Relaxed structures from a DFT study of gaseous Ru(allyl)2(cod); name: bis(allyl)(1,5-cyclooctadiene)ruthenium

They can include metastable forms and fragments. An ion may have rearranged or come apart. Learned potentials proposed many of the starting structures.

The neutral form of Ru(allyl)2(cod) (14 C, 22 H and 1 Ru atoms, singlet), relaxed in ωB97X-D3(BJ):
37
pbc="F F F"
Ru 0.574 0.054 0.398
C 0.856 -0.803 2.397
C 1.853 -1.293 1.517
C 1.515 -1.974 0.328
H 1.18 -0.152 3.216
H -0.021 -1.409 2.634
H 2.872 -0.904 1.617
H 0.713 -2.713 0.316
H 2.316 -2.152 -0.397
C 0.576 2.17 1.125
C 1.885 1.642 1.078
C 2.425 1.11 -0.119
H 0.198 2.797 0.316
H 0.153 2.384 2.111
H 2.375 1.394 2.025
H 2.269 1.619 -1.073
H 3.381 0.581 -0.051
C -1.684 1.34 -1.365
C -2.271 1.207 0.049
C -1.553 0.161 0.876
C -1.263 -1.132 0.403
C -1.678 -1.655 -0.969
C -0.579 -1.474 -2.028
C 0.305 -0.277 -1.743
C -0.198 0.996 -1.419
H -1.82 2.373 -1.721
H -2.236 0.711 -2.079
H -2.191 2.172 0.573
H -3.351 0.972 0.005
H -1.662 0.284 1.958
H -1.169 -1.914 1.162
H -2.611 -1.165 -1.284
H -1.927 -2.724 -0.879
H -1.02 -1.382 -3.039
H 0.057 -2.371 -2.054
H 1.291 -0.319 -2.217
H 0.442 1.846 -1.667

The cation of Ru(allyl)2(cod) (14 C, 22 H and 1 Ru atoms, charge +1, doublet), relaxed in ωB97X-D3(BJ):
37
pbc="F F F"
Ru 0.603 0.012 0.398
C 0.84 -0.835 2.408
C 1.963 -1.204 1.637
C 1.787 -1.833 0.388
H 0.996 -0.168 3.261
H 0.007 -1.531 2.53
H 2.936 -0.755 1.856
H 0.965 -2.546 0.254
H 2.645 -1.977 -0.274
C 0.661 2.135 1.135
C 1.958 1.612 1.048
C 2.418 1.057 -0.176
H 0.231 2.704 0.311
H 0.254 2.35 2.127
H 2.491 1.387 1.976
H 2.23 1.574 -1.119
H 3.361 0.503 -0.158
C -1.707 1.364 -1.341
C -2.29 1.238 0.081
C -1.746 0.08 0.883
C -1.514 -1.175 0.381
C -1.807 -1.636 -1.03
C -0.606 -1.523 -1.99
C 0.242 -0.284 -1.815
C -0.239 0.975 -1.488
H -1.811 2.411 -1.662
H -2.302 0.782 -2.057
H -2.109 2.163 0.645
H -3.388 1.135 0.027
H -1.726 0.206 1.97
H -1.286 -1.966 1.102
H -2.671 -1.085 -1.422
H -2.118 -2.69 -0.984
H -0.969 -1.545 -3.033
H 0.041 -2.408 -1.888
H 1.237 -0.342 -2.268
H 0.423 1.814 -1.713

The anion of Ru(allyl)2(cod) (14 C, 22 H and 1 Ru atoms, charge -1, doublet), relaxed in ωB97X-D3(BJ):
37
pbc="F F F"
Ru 0.454 -0.176 0.37
C 1.941 -1.854 0.439
C 1.416 -1.586 1.729
C 1.504 -0.315 2.348
H 1.702 -2.823 -0.013
H 2.888 -1.412 0.117
H 0.727 -2.315 2.168
H 2.412 0.289 2.266
H 0.941 -0.173 3.279
C 1.399 3.592 -0.092
C 1.8 2.443 0.499
C 2.108 1.147 -0.135
H 1.121 4.472 0.499
H 1.315 3.675 -1.183
H 1.863 2.454 1.598
H 2.223 1.256 -1.23
H 3.043 0.729 0.276
C -2.08 0.972 -0.948
C -2.445 0.683 0.52
C -1.515 -0.35 1.143
C -1.189 -1.581 0.498
C -1.743 -2.025 -0.854
C -0.777 -1.672 -1.999
C 0.019 -0.415 -1.693
C -0.583 0.783 -1.192
H -2.353 2.013 -1.195
H -2.672 0.343 -1.633
H -2.344 1.617 1.099
H -3.509 0.374 0.611
H -1.532 -0.361 2.243
H -0.964 -2.423 1.162
H -2.738 -1.584 -1.031
H -1.909 -3.117 -0.837
H -1.323 -1.581 -2.963
H -0.059 -2.5 -2.128
H 0.92 -0.296 -2.309
H -0.058 1.714 -1.429
